Relaxed structures from a DFT study of Co(CH2CHCH)(CO)3 adsorbed on Si-terminated CoSi2(111)

They can include metastable forms and reference structures, such as a clean host or a free molecule. Learned potentials proposed many of the starting structures, and made any amorphous part.

A slab (C6Co49H4O3Si96), relaxed in rev-vdW-DF2 with the first 72 atoms held:
158
Lattice="13.1029 0 0 -6.5515 11.3475 0 0 0 27.5" pbc="T T F"
Si 4.368 0 6
Si 10.919 0 6
Si 1.092 1.891 6
Si 7.643 1.891 6
Si -2.184 3.783 6
Si 4.368 3.783 6
Si 1.092 5.674 6
Si 7.643 5.674 6
Si -2.184 7.565 6
Si 4.368 7.565 6
Si -5.46 9.456 6
Si 1.092 9.456 6
Co 2.184 0 6.772
Co 8.735 0 6.772
Co -1.092 1.891 6.772
Co 5.46 1.891 6.772
Co 2.184 3.783 6.772
Co 8.735 3.783 6.772
Co -1.092 5.674 6.772
Co 5.459 5.674 6.772
Co -4.368 7.565 6.772
Co 2.184 7.565 6.772
Co -1.092 9.456 6.772
Co 5.459 9.456 6.772
Si 0 0 7.544
Si 6.551 0 7.544
Si 3.276 1.891 7.544
Si 9.827 1.891 7.544
Si 0 3.783 7.544
Si 6.551 3.783 7.544
Si -3.276 5.674 7.544
Si 3.276 5.674 7.544
Si 0 7.565 7.544
Si 6.551 7.565 7.544
Si -3.276 9.456 7.544
Si 3.276 9.456 7.544
Si 2.184 0 9.088
Si 8.735 0 9.088
Si -1.092 1.891 9.088
Si 5.46 1.891 9.088
Si 2.184 3.783 9.088
Si 8.735 3.783 9.088
Si -1.092 5.674 9.088
Si 5.459 5.674 9.088
Si -4.368 7.565 9.088
Si 2.184 7.565 9.088
Si -1.092 9.456 9.088
Si 5.459 9.456 9.088
Co 0 0 9.861
Co 6.551 0 9.861
Co 3.276 1.891 9.861
Co 9.827 1.891 9.861
Co 0 3.783 9.861
Co 6.551 3.783 9.861
Co -3.276 5.674 9.861
Co 3.276 5.674 9.861
Co 0 7.565 9.861
Co 6.551 7.565 9.861
Co -3.276 9.456 9.861
Co 3.276 9.456 9.861
Si 4.368 0 10.633
Si 10.919 0 10.633
Si 1.092 1.891 10.633
Si 7.643 1.891 10.633
Si -2.184 3.783 10.633
Si 4.368 3.783 10.633
Si 1.092 5.674 10.633
Si 7.643 5.674 10.633
Si -2.184 7.565 10.633
Si 4.368 7.565 10.633
Si -5.46 9.456 10.633
Si 1.092 9.456 10.633
Si 0.001 0.003 12.182
Si 3.283 1.88 12.181
Si 9.804 1.894 12.188
Si -0.004 3.79 12.18
Si 6.544 3.773 12.176
Si 3.29 5.646 12.19
Si -3.267 5.686 12.182
Si 0.004 7.561 12.188
Si 6.55 7.574 12.181
Si -3.259 9.468 12.177
Si 3.272 9.46 12.184
Si -0.005 11.343 12.177
Co 10.919 0.003 12.931
Co 1.087 1.904 12.919
Co -2.188 3.789 12.927
Co 1.103 5.663 12.935
Co 7.64 5.671 12.913
Co 4.363 7.569 12.926
Co -5.452 9.46 12.942
Co 1.089 9.456 12.938
Co 4.386 0.006 12.977
Co 7.608 1.887 12.972
Co 4.381 3.743 12.982
Co -2.174 7.572 12.954
Si 2.186 0.011 13.676
Si 8.731 0.001 13.698
Si 12.003 1.897 13.705
Si 2.192 3.772 13.728
Si 8.729 3.786 13.683
Si -1.086 5.675 13.72
Si 5.458 5.669 13.679
Si -4.36 7.575 13.676
Si 2.186 7.554 13.712
Si 5.455 9.46 13.711
Si 5.456 1.876 13.819
Si -1.088 9.454 13.76
Si 10.922 0.011 15.245
Si 1.059 1.913 15.218
Si -2.186 3.787 15.239
Si 1.102 5.649 15.24
Si 7.658 5.718 15.203
Si 4.366 7.582 15.24
Si 1.12 9.434 15.234
Si 7.636 1.911 15.286
Si 4.385 3.756 15.31
Si -2.168 7.588 15.286
Si 7.633 9.466 15.267
Si -2.173 11.325 15.302
Co 2.158 0.024 15.938
Co 11.999 1.906 16.013
Co 2.19 3.773 16.042
Co 8.724 3.806 15.965
Co -1.09 5.659 16.026
Co 5.458 5.691 15.955
Co -4.365 7.578 15.956
Co 2.192 7.555 16.024
Co 5.45 9.469 16.023
Co 2.186 11.346 15.988
Co -1.038 9.421 16.109
Co 5.463 1.866 16.299
Si -0.001 0.025 16.678
Si 3.181 1.861 16.706
Si 9.817 1.909 16.668
Si 0.002 3.774 16.723
Si 6.601 3.923 16.694
Si 3.288 5.671 16.684
Si 9.815 5.678 16.667
Si 0.038 7.486 16.674
Si 6.553 7.563 16.667
Si -3.307 9.484 16.735
Si 3.268 9.459 16.693
Si 0.077 11.293 16.708
C 5.843 2.369 18.031
C -0.645 9.945 18.081
O 6.31 3.47 18.471
H 0.32 9.682 18.548
C -3.114 9.569 18.636
Co 5.55 0.702 18.694
H -3.23 8.528 18.996
C -1.722 9.999 19.003
H -3.916 10.155 19.111
C 6.984 0.775 19.731
C 4.147 1.075 19.729
H -1.459 9.825 20.055
O 7.897 0.88 20.426
O 3.298 1.303 20.476

A slab (C6Co49H4O3Si96), relaxed in rev-vdW-DF2 with the first 72 atoms held:
158
Lattice="13.1029 0 0 -6.5515 11.3475 0 0 0 27.5" pbc="T T F"
Si 4.368 0 6
Si 10.919 0 6
Si 1.092 1.891 6
Si 7.643 1.891 6
Si -2.184 3.783 6
Si 4.368 3.783 6
Si 1.092 5.674 6
Si 7.643 5.674 6
Si -2.184 7.565 6
Si 4.368 7.565 6
Si -5.46 9.456 6
Si 1.092 9.456 6
Co 2.184 0 6.772
Co 8.735 0 6.772
Co -1.092 1.891 6.772
Co 5.46 1.891 6.772
Co 2.184 3.783 6.772
Co 8.735 3.783 6.772
Co -1.092 5.674 6.772
Co 5.459 5.674 6.772
Co -4.368 7.565 6.772
Co 2.184 7.565 6.772
Co -1.092 9.456 6.772
Co 5.459 9.456 6.772
Si 0 0 7.544
Si 6.551 0 7.544
Si 3.276 1.891 7.544
Si 9.827 1.891 7.544
Si 0 3.783 7.544
Si 6.551 3.783 7.544
Si -3.276 5.674 7.544
Si 3.276 5.674 7.544
Si 0 7.565 7.544
Si 6.551 7.565 7.544
Si -3.276 9.456 7.544
Si 3.276 9.456 7.544
Si 2.184 0 9.088
Si 8.735 0 9.088
Si -1.092 1.891 9.088
Si 5.46 1.891 9.088
Si 2.184 3.783 9.088
Si 8.735 3.783 9.088
Si -1.092 5.674 9.088
Si 5.459 5.674 9.088
Si -4.368 7.565 9.088
Si 2.184 7.565 9.088
Si -1.092 9.456 9.088
Si 5.459 9.456 9.088
Co 0 0 9.861
Co 6.551 0 9.861
Co 3.276 1.891 9.861
Co 9.827 1.891 9.861
Co 0 3.783 9.861
Co 6.551 3.783 9.861
Co -3.276 5.674 9.861
Co 3.276 5.674 9.861
Co 0 7.565 9.861
Co 6.551 7.565 9.861
Co -3.276 9.456 9.861
Co 3.276 9.456 9.861
Si 4.368 0 10.633
Si 10.919 0 10.633
Si 1.092 1.891 10.633
Si 7.643 1.891 10.633
Si -2.184 3.783 10.633
Si 4.368 3.783 10.633
Si 1.092 5.674 10.633
Si 7.643 5.674 10.633
Si -2.184 7.565 10.633
Si 4.368 7.565 10.633
Si -5.46 9.456 10.633
Si 1.092 9.456 10.633
Si 0 0.005 12.179
Si 3.297 1.866 12.188
Si 9.805 1.897 12.185
Si -0.002 3.786 12.178
Si 6.546 3.772 12.174
Si 3.292 5.646 12.186
Si -3.258 5.698 12.182
Si 0.004 7.56 12.186
Si 6.548 7.575 12.177
Si -3.252 9.473 12.177
Si 3.255 9.463 12.183
Si -0.009 11.342 12.176
Co 10.916 0.005 12.927
Co 1.094 1.9 12.915
Co -2.187 3.792 12.922
Co 1.105 5.66 12.929
Co 7.645 5.673 12.905
Co 4.358 7.575 12.921
Co -5.452 9.462 12.931
Co 7.607 1.886 12.966
Co 4.386 3.739 12.978
Co -2.162 7.587 12.979
Co 1.068 9.454 12.958
Co -2.151 11.342 13.027
Si 2.186 0.009 13.677
Si 8.728 0.001 13.683
Si -1.095 1.897 13.697
Si 2.197 3.766 13.716
Si 8.73 3.787 13.678
Si -1.083 5.672 13.714
Si 5.459 5.672 13.658
Si -4.36 7.578 13.662
Si 2.18 7.554 13.704
Si 5.454 9.464 13.7
Si 5.462 1.88 13.843
Si -1.087 9.451 13.831
Si 10.927 0.017 15.239
Si 1.069 1.911 15.215
Si 10.915 3.777 15.231
Si 1.113 5.632 15.224
Si 7.649 5.711 15.191
Si 4.363 7.601 15.227
Si 7.614 9.473 15.237
Si 7.645 1.913 15.275
Si 4.395 3.759 15.305
Si -2.172 7.582 15.309
Si 1.097 9.441 15.264
Si -2.138 11.328 15.367
Co 2.173 0.028 15.938
Co 5.445 5.713 15.923
Co 8.723 7.568 15.934
Co 8.741 0.002 15.96
Co -1.095 1.905 16.005
Co 2.202 3.766 16.031
Co 8.722 3.804 15.961
Co -1.09 5.642 16.014
Co 2.196 7.557 16.011
Co 5.452 9.481 16.017
Co 5.496 1.911 16.329
Co -1.044 9.389 16.257
Si 9.814 5.674 16.649
Si 0.072 7.424 16.646
Si 6.545 7.57 16.645
Si 0.011 0.029 16.675
Si 3.206 1.875 16.713
Si 9.826 1.914 16.657
Si 0.016 3.769 16.714
Si 6.59 3.961 16.677
Si 3.286 5.673 16.666
Si -3.388 9.457 16.695
Si 3.271 9.463 16.681
Si 0.097 11.309 16.752
C 5.893 2.498 18.113
C -0.518 10.111 18.235
C -1.599 9.202 18.394
O 6.29 3.664 18.459
H 0.439 9.644 18.522
C -3.048 9.521 18.56
Co 5.874 0.834 18.696
H -1.324 8.196 18.745
H -3.235 10.528 18.949
H -3.596 8.766 19.135
C 7.403 0.948 19.556
C 4.602 0.86 19.962
O 8.382 1.042 20.159
O 3.907 0.985 20.875

A slab (C6Co49H4O3Si96), relaxed in rev-vdW-DF2 with the first 72 atoms held:
158
Lattice="13.1029 0 0 -6.5515 11.3475 0 0 0 27.5" pbc="T T F"
Si 4.368 0 6
Si 10.919 0 6
Si 1.092 1.891 6
Si 7.643 1.891 6
Si -2.184 3.783 6
Si 4.368 3.783 6
Si 1.092 5.674 6
Si 7.643 5.674 6
Si -2.184 7.565 6
Si 4.368 7.565 6
Si -5.46 9.456 6
Si 1.092 9.456 6
Co 2.184 0 6.772
Co 8.735 0 6.772
Co -1.092 1.891 6.772
Co 5.46 1.891 6.772
Co 2.184 3.783 6.772
Co 8.735 3.783 6.772
Co -1.092 5.674 6.772
Co 5.459 5.674 6.772
Co -4.368 7.565 6.772
Co 2.184 7.565 6.772
Co -1.092 9.456 6.772
Co 5.459 9.456 6.772
Si 0 0 7.544
Si 6.551 0 7.544
Si 3.276 1.891 7.544
Si 9.827 1.891 7.544
Si 0 3.783 7.544
Si 6.551 3.783 7.544
Si -3.276 5.674 7.544
Si 3.276 5.674 7.544
Si 0 7.565 7.544
Si 6.551 7.565 7.544
Si -3.276 9.456 7.544
Si 3.276 9.456 7.544
Si 2.184 0 9.088
Si 8.735 0 9.088
Si -1.092 1.891 9.088
Si 5.46 1.891 9.088
Si 2.184 3.783 9.088
Si 8.735 3.783 9.088
Si -1.092 5.674 9.088
Si 5.459 5.674 9.088
Si -4.368 7.565 9.088
Si 2.184 7.565 9.088
Si -1.092 9.456 9.088
Si 5.459 9.456 9.088
Co 0 0 9.861
Co 6.551 0 9.861
Co 3.276 1.891 9.861
Co 9.827 1.891 9.861
Co 0 3.783 9.861
Co 6.551 3.783 9.861
Co -3.276 5.674 9.861
Co 3.276 5.674 9.861
Co 0 7.565 9.861
Co 6.551 7.565 9.861
Co -3.276 9.456 9.861
Co 3.276 9.456 9.861
Si 4.368 0 10.633
Si 10.919 0 10.633
Si 1.092 1.891 10.633
Si 7.643 1.891 10.633
Si -2.184 3.783 10.633
Si 4.368 3.783 10.633
Si 1.092 5.674 10.633
Si 7.643 5.674 10.633
Si -2.184 7.565 10.633
Si 4.368 7.565 10.633
Si -5.46 9.456 10.633
Si 1.092 9.456 10.633
Si 3.276 1.891 12.186
Si 9.828 1.877 12.185
Si 0.009 3.769 12.186
Si 6.546 3.775 12.178
Si 3.284 5.691 12.185
Si 9.823 5.671 12.178
Si -0.002 7.56 12.18
Si 6.562 7.595 12.188
Si -3.294 9.465 12.174
Si 3.281 9.454 12.181
Si -6.543 11.341 12.18
Si -0.032 11.346 12.187
Co 7.635 1.882 12.926
Co -2.184 3.783 12.927
Co 4.368 3.791 12.927
Co 1.093 5.67 12.934
Co 7.635 5.668 12.913
Co -2.189 7.565 12.929
Co 1.09 9.456 12.911
Co 4.38 11.326 12.947
Co 4.331 0.005 12.986
Co 1.107 1.873 12.958
Co 4.384 7.587 12.955
Co -5.46 9.485 13.019
Si 5.453 1.896 13.717
Si 12.014 1.884 13.683
Si 2.189 3.783 13.716
Si 8.733 3.777 13.698
Si -1.088 5.667 13.706
Si 5.464 5.687 13.708
Si 2.188 7.568 13.702
Si 8.73 7.559 13.668
Si -1.101 9.455 13.672
Si 2.179 11.344 13.696
Si 2.179 0.007 13.836
Si 5.466 9.458 13.804
Si 7.643 1.895 15.234
Si 4.384 3.814 15.225
Si 10.911 3.788 15.239
Si 7.64 5.645 15.214
Si 1.088 5.676 15.245
Si -2.164 7.54 15.234
Si 1.09 9.452 15.207
Si 4.345 11.343 15.246
Si 4.327 0.002 15.324
Si 1.091 1.898 15.273
Si 4.375 7.577 15.272
Si -5.453 9.502 15.351
Co 8.731 7.535 15.926
Co -1.074 9.453 15.943
Co 8.726 0.003 15.998
Co 5.474 1.904 16.017
Co 12 1.892 15.96
Co 2.181 3.799 16.021
Co 8.73 3.775 16.004
Co -1.09 5.667 16.021
Co 5.465 5.684 16.017
Co 2.183 7.558 16
Co 5.436 9.45 16.172
Co 2.177 0.069 16.28
Si 9.822 1.896 16.669
Si 3.348 2.014 16.666
Si -0.01 3.769 16.684
Si 6.556 3.798 16.71
Si 3.284 5.681 16.705
Si 9.815 5.665 16.67
Si 6.595 7.525 16.676
Si 0.005 7.576 16.675
Si -3.209 9.365 16.689
Si 3.188 9.462 16.651
Si 0.002 11.343 16.664
Si 13.002 0.034 16.752
C 1.205 0.113 18.224
C -4.002 11 18.379
C -3.533 9.589 18.546
H 1.095 1.16 18.553
Co 6.07 10.238 18.748
H 3.252 0.397 18.779
C 5.042 8.801 18.826
H -4.318 8.898 18.875
O 4.399 7.914 19.217
H -2.638 9.499 19.173
C 11.489 0.155 19.301
O 10.761 0.889 19.813
C 6.954 9.773 20.206
O 7.469 9.56 21.217
